Relaxed structures: MoSeS on SbI3

In the stack, the two sheets are strained by up to about 3% to share a cell.

The stack (I18Mo16S16Sb6Se16), relaxed in r2SCAN+rVV10:
72
Lattice="12.9231 0 0 -6.4615 11.1917 0 0 0 24.3309" pbc="T T F"
I -0.001 2.544 7.001
I 4.259 2.459 7.002
I 8.665 2.459 7.003
I -2.203 6.189 7.003
I 2.204 6.189 7.002
I 6.462 6.275 7.003
I -4.259 9.919 7.001
I 4.258 9.919 7.002
I 0 10.005 7.002
Sb 4.309 -0.001 8.779
Sb -2.153 3.731 8.777
Sb 2.154 3.732 8.779
Sb -4.307 7.462 8.777
Sb 4.306 7.462 8.778
Sb 2.154 11.19 8.778
I 10.722 1.269 10.549
I 8.669 5.005 10.547
I 6.46 8.651 10.549
I 6.46 1.182 10.553
I 2.201 1.271 10.555
I 0.004 4.916 10.555
I 4.253 5.004 10.553
I -2.202 8.737 10.555
I 2.204 8.733 10.556
S 0.309 2.035 14.107
S 3.544 2.037 14.112
S 6.773 2.039 14.118
S 9.999 2.039 14.119
S -1.31 4.833 14.113
S 1.926 4.833 14.108
S 5.161 4.832 14.118
S 8.385 4.832 14.125
S -2.923 7.627 14.113
S 0.309 7.631 14.105
S 3.543 7.629 14.108
S 6.773 7.627 14.118
S -4.536 10.428 14.107
S -1.305 10.43 14.108
S 1.925 10.432 14.109
S 5.156 10.429 14.106
Mo 0.31 0.17 15.635
Mo 3.541 0.17 15.635
Mo 6.771 0.17 15.637
Mo 10.002 0.17 15.637
Mo -1.306 2.968 15.638
Mo 1.926 2.968 15.635
Mo 5.156 2.968 15.641
Mo 8.387 2.968 15.644
Mo -2.921 5.766 15.641
Mo 0.31 5.766 15.635
Mo 3.541 5.766 15.637
Mo 6.772 5.766 15.644
Mo -4.536 8.563 15.638
Mo -1.306 8.564 15.635
Mo 1.926 8.564 15.634
Mo 5.156 8.564 15.636
Se 0.311 2.036 17.333
Se 3.54 2.035 17.334
Se 6.771 2.035 17.336
Se 10.003 2.035 17.336
Se -1.305 4.833 17.334
Se 1.925 4.833 17.333
Se 5.155 4.833 17.336
Se 8.387 4.834 17.338
Se -2.92 7.632 17.334
Se 0.31 7.631 17.332
Se 3.541 7.632 17.333
Se 6.771 7.632 17.336
Se -4.536 10.429 17.333
Se -1.306 10.429 17.333
Se 1.925 10.429 17.333
Se 5.156 10.429 17.333
